Relaxed structures from a DFT study of N on O's site in amorphous In-Ga oxide (In:Ga = 3:1)

They can include metastable forms and reference structures, such as a clean host or a free molecule. Learned potentials proposed many of the starting structures, and made any amorphous part.

A periodic cell (Ga18In54NO107, charge -1), relaxed in HSE06:
180
Lattice="13.2832 0 0 0 13.2832 0 0 0 13.2832" pbc="T T T"
O 8.056 12.41 0.02
O 13.105 0.449 0.117
In 10.905 2.051 0.123
In 0.731 2.552 0.096
O 13.242 11.185 0.085
O 5.134 2.262 0.239
O 3.994 4.758 0.274
O 13.01 5.244 0.298
O 10.507 11.526 0.332
O 5.657 7.511 0.361
In 12.276 7.279 0.868
O 5.242 12.652 0.927
Ga 9.414 12.721 1.246
In 3.774 0.971 1.323
In 9.542 5.409 1.358
Ga 11.269 10.081 1.41
O 2.147 12.883 1.357
O 3.005 8.75 1.487
Ga 8.316 8.864 1.491
O 12.275 2.84 1.565
In 6.58 3.405 1.603
O 10.436 0.859 1.742
O 7.452 1.534 1.664
O 6.75 9.782 1.693
In 2.851 10.926 1.887
O 1.71 3.152 2.046
O 8.607 7.159 2.064
In 5.09 8.479 2.116
In 0.131 12.569 2.075
In 3.226 4.686 2.314
In 13.027 4.647 2.448
N 12.189 8.689 2.394
O 9.607 9.803 2.382
O 1.439 5.829 2.523
O 11.25 5.84 2.497
In 6.392 11.655 2.47
O 8.104 4.526 2.642
O 11.734 11.496 2.743
O 4.963 3.64 2.837
O 4.005 6.594 2.949
O 4.568 10.587 2.917
O 8.55 12.361 2.894
O 1.201 10.994 2.981
In 2.117 7.686 3.072
O 3.358 1.113 3.34
In 11.588 1.883 3.357
O 13.252 0.658 3.693
In 7.93 1.022 3.679
In 7.573 6.217 3.745
In 10.746 7.819 3.683
O 6.241 7.891 3.848
O 6.097 13.155 3.871
In 1.615 2.27 4.001
In 13.102 9.938 3.999
In 10.048 11.249 4.008
O 9.754 2.065 4.239
O 12.889 3.431 4.256
Ga 4.428 0.227 4.517
O 0.765 8.122 4.49
O 3.602 8.634 4.512
Ga 4.629 7.036 4.683
O 8.847 7.747 4.784
Ga 4.445 10.264 4.82
O 7.075 2.538 4.884
In 5.135 3.51 4.906
O 2.991 3.849 4.904
O 11.247 9.631 4.917
O 6.308 10.414 4.925
O 5.725 5.568 4.953
Ga 7.396 8.882 5.206
O 3.748 11.972 5.26
O 11.43 6.75 5.359
In 8.955 3.467 5.487
O 8.744 10.393 5.516
O 8.279 5.364 5.554
O 0.388 11.214 5.699
O 10.954 12.372 5.695
O 4.584 1.561 5.828
In 13.073 13.24 5.847
O 8.212 0.225 5.921
O 1.522 1.38 5.912
In 0.014 7.162 6.118
O 11.823 1.673 6.3
O 3.56 6.69 6.312
In 7.284 11.696 6.287
In 12.402 3.691 6.395
O 0.617 5.205 6.467
In 9.737 6.637 6.561
O 6.55 7.958 6.639
In 2.612 4.874 6.724
O 4.301 9.797 6.743
In 10.503 10.246 6.733
O 10.467 4.471 6.845
In 10.068 0.665 6.864
In 6.687 1.585 6.868
Ga 3.045 1.69 6.891
In 6.551 5.806 6.906
O 5.941 3.73 7.005
Ga 3.126 8.362 7.028
O 1.326 8.639 7.1
Ga 0.682 10.39 7.287
O 5.859 12.819 7.281
O 8.757 2.398 7.383
In 3.925 11.84 7.355
O 10.179 8.386 7.691
O 3.103 3.224 7.912
O 13.174 12.827 8.001
O 3.231 0.382 8.148
O 12.605 6.936 8.139
O 12.303 10.073 8.142
O 7.416 10.504 8.051
O 8.327 5.989 8.174
O 9.918 11.689 8.17
In 5.841 9.17 8.308
O 2.073 11.113 8.255
O 12.878 3.799 8.53
In 9.201 4.087 8.606
O 5.423 5.758 8.741
O 3.786 8.339 8.827
Ga 11.668 8.371 8.772
O 6.156 1.679 8.885
Ga 0.136 5.533 8.977
In 5.5 3.595 9.112
O 2.054 5.421 9.076
O 10.77 0.889 9.167
O 4.798 11.131 9.213
In 11.669 12.08 9.164
In 1.532 13.16 9.203
Ga 8.543 11.111 9.328
In 5.848 13.027 9.505
O 6.858 8.172 9.824
O 0.878 1.721 9.946
In 12.135 2.391 9.899
In 2.14 3.373 9.869
O 7.395 4.264 9.893
Ga 7.231 6.306 9.872
In 3.879 6.556 9.946
O 7.923 12.775 9.855
In 3.009 10.22 9.961
O 10.28 3.623 10.32
O 11.51 8.422 10.541
In 9.183 0.92 10.601
O 4.101 3.471 10.673
O 12.948 5.635 10.751
O 9.32 10.45 10.82
O 2.39 12.264 10.817
O 1.431 9.411 10.951
O 12.376 11.643 10.984
O 8.643 6.311 11.135
O 5.664 6.356 11.243
O 4.275 9.372 11.512
O 5.395 13.246 11.501
O 2.942 6.806 11.742
In 8.261 4.116 11.777
In 9.863 7.988 11.753
In 6.199 8.498 11.805
In 12.859 9.576 11.797
O 6.594 10.553 11.822
O 7.981 1.988 11.852
O 10.618 0.494 12.041
O 12.331 2.852 11.989
O 1.821 3.876 11.978
In 11.479 4.82 11.985
In 1.182 5.887 12.201
Ga 8.335 10.836 12.319
In 4.833 11.459 12.335
Ga 3.703 3.182 12.494
In 2.58 8.715 12.638
Ga 11.836 12.411 12.6
In 1.554 12.483 12.64
O 8.405 8.991 12.917
In 6.642 0.782 13.025
O 2.623 1.656 12.962
Ga 5.414 5.798 12.98
O 10.606 6.438 13.02
O 0.641 7.851 12.965
O 11.296 9.03 13.084
O 2.989 10.9 13.112
O 9.844 3.869 13.196
O 6.91 4.71 13.281

A periodic cell (Ga18In54O108), relaxed in r2SCAN:
180
Lattice="13.2832 0 0 0 13.2832 0 0 0 13.2832" pbc="T T T"
O 6.947 4.741 0.041
O 8.02 12.421 0.016
O 13.108 0.455 0.112
In 10.899 2.055 0.134
In 0.728 2.57 0.099
O 5.147 2.279 0.244
O 13.158 11.175 0.162
O 3.998 4.764 0.283
O 12.992 5.22 0.291
O 10.443 11.52 0.327
O 5.701 7.509 0.374
In 12.245 7.252 0.836
O 5.207 12.638 0.935
Ga 9.369 12.771 1.227
In 3.779 1.003 1.346
In 9.523 5.419 1.335
Ga 11.325 10.146 1.369
O 2.149 12.902 1.384
O 3.046 8.767 1.49
Ga 8.353 8.861 1.494
O 12.257 2.861 1.588
In 6.617 3.385 1.617
O 7.496 1.497 1.657
O 6.804 9.791 1.711
O 10.495 0.813 1.752
In 2.899 10.956 1.882
O 1.707 3.168 2.047
O 8.622 7.158 2.094
In 5.126 8.483 2.113
In 0.146 12.573 2.083
In 3.239 4.699 2.331
O 11.288 5.998 2.441
O 12.219 8.721 2.365
O 9.729 9.67 2.424
In 13.048 4.662 2.452
O 1.443 5.872 2.476
In 6.396 11.664 2.47
O 8.155 4.499 2.675
O 4.973 3.611 2.83
O 11.775 11.437 2.762
O 4.594 10.564 2.936
O 1.208 10.933 2.936
O 8.556 12.326 2.882
O 4.021 6.606 2.959
In 2.141 7.717 3.076
O 3.351 1.125 3.367
In 11.605 1.881 3.384
O 13.278 0.651 3.713
In 7.938 1.007 3.701
In 10.688 7.848 3.666
In 7.563 6.201 3.761
O 6.233 7.903 3.865
O 6.096 13.16 3.882
In 1.625 2.292 4.021
In 10.05 11.251 4.002
In 13.132 10.002 4.075
O 9.76 2.05 4.232
O 12.9 3.455 4.264
O 0.662 8.103 4.398
Ga 4.426 0.229 4.533
O 3.558 8.636 4.57
Ga 4.636 7.042 4.699
O 8.827 7.75 4.809
Ga 4.443 10.264 4.835
O 7.083 2.542 4.887
In 5.138 3.503 4.907
O 2.989 3.885 4.881
O 5.736 5.562 4.937
O 11.268 9.589 4.894
O 6.309 10.421 4.931
Ga 7.383 8.884 5.218
O 11.411 6.732 5.312
O 3.728 11.973 5.26
In 8.981 3.463 5.487
O 8.761 10.39 5.505
O 8.288 5.357 5.57
O 0.435 11.239 5.725
O 10.984 12.339 5.694
O 4.585 1.562 5.846
O 8.234 0.217 5.897
In 13.095 13.264 5.875
O 1.517 1.421 5.959
In 13.275 7.166 6.092
O 11.813 1.677 6.279
O 3.594 6.684 6.329
In 7.295 11.695 6.295
In 12.427 3.69 6.416
O 0.628 5.221 6.476
In 9.745 6.638 6.575
O 6.528 7.959 6.643
In 2.629 4.879 6.746
In 10.513 10.252 6.731
O 4.312 9.807 6.754
In 10.076 0.64 6.892
In 6.701 1.59 6.876
Ga 3.059 1.687 6.925
O 10.49 4.475 6.868
In 6.552 5.807 6.908
O 5.936 3.729 7.006
Ga 3.134 8.365 7.01
O 1.323 8.64 7.05
Ga 0.69 10.387 7.311
O 5.868 12.825 7.287
O 8.768 2.384 7.388
In 3.93 11.842 7.364
O 10.182 8.4 7.704
O 3.143 3.226 7.94
O 7.438 10.488 8.047
O 13.166 12.84 8.017
O 12.586 6.933 8.127
O 3.257 0.385 8.187
O 8.333 6.003 8.181
O 12.309 10.08 8.156
O 9.91 11.71 8.168
In 5.838 9.174 8.327
O 2.074 11.112 8.272
O 12.951 3.783 8.555
In 9.195 4.088 8.61
O 5.437 5.774 8.749
O 3.767 8.339 8.831
Ga 11.674 8.374 8.786
O 6.208 1.682 8.913
Ga 0.155 5.551 8.974
In 5.482 3.589 9.11
O 2.074 5.44 9.067
O 10.771 0.881 9.162
O 4.81 11.115 9.227
In 11.665 12.074 9.192
In 1.537 13.145 9.223
Ga 8.549 11.093 9.339
In 5.85 13.024 9.513
O 6.887 8.182 9.833
In 12.148 2.37 9.906
In 2.122 3.373 9.873
O 7.389 4.26 9.889
Ga 7.215 6.304 9.864
O 7.925 12.746 9.902
O 0.886 1.69 10.008
In 3.875 6.547 9.959
In 3.01 10.193 9.967
O 10.284 3.603 10.328
In 9.167 0.954 10.583
O 11.533 8.426 10.563
O 4.096 3.498 10.683
O 12.961 5.662 10.75
O 9.352 10.415 10.823
O 2.41 12.237 10.831
O 1.427 9.357 10.947
O 12.41 11.648 11.014
O 8.635 6.309 11.127
O 5.67 6.353 11.254
O 4.29 9.373 11.532
O 5.35 13.27 11.499
In 9.838 8.006 11.713
In 8.25 4.126 11.778
O 2.955 6.809 11.776
In 6.228 8.502 11.817
In 12.873 9.581 11.82
O 6.611 10.573 11.8
O 7.972 2 11.866
In 11.463 4.817 11.947
O 10.597 0.489 12.047
O 12.33 2.848 11.996
O 1.825 3.88 11.989
In 1.189 5.893 12.228
Ga 8.351 10.854 12.317
In 4.811 11.456 12.309
Ga 3.704 3.189 12.497
Ga 11.812 12.422 12.614
In 1.558 12.545 12.645
In 2.592 8.719 12.663
O 8.416 9 12.925
In 6.62 0.781 13.009
O 2.624 1.64 12.955
Ga 5.425 5.796 12.995
O 10.579 6.443 12.985
O 0.641 7.866 13.037
O 11.312 9.009 13.142
O 2.941 10.911 13.101
O 9.841 3.869 13.2
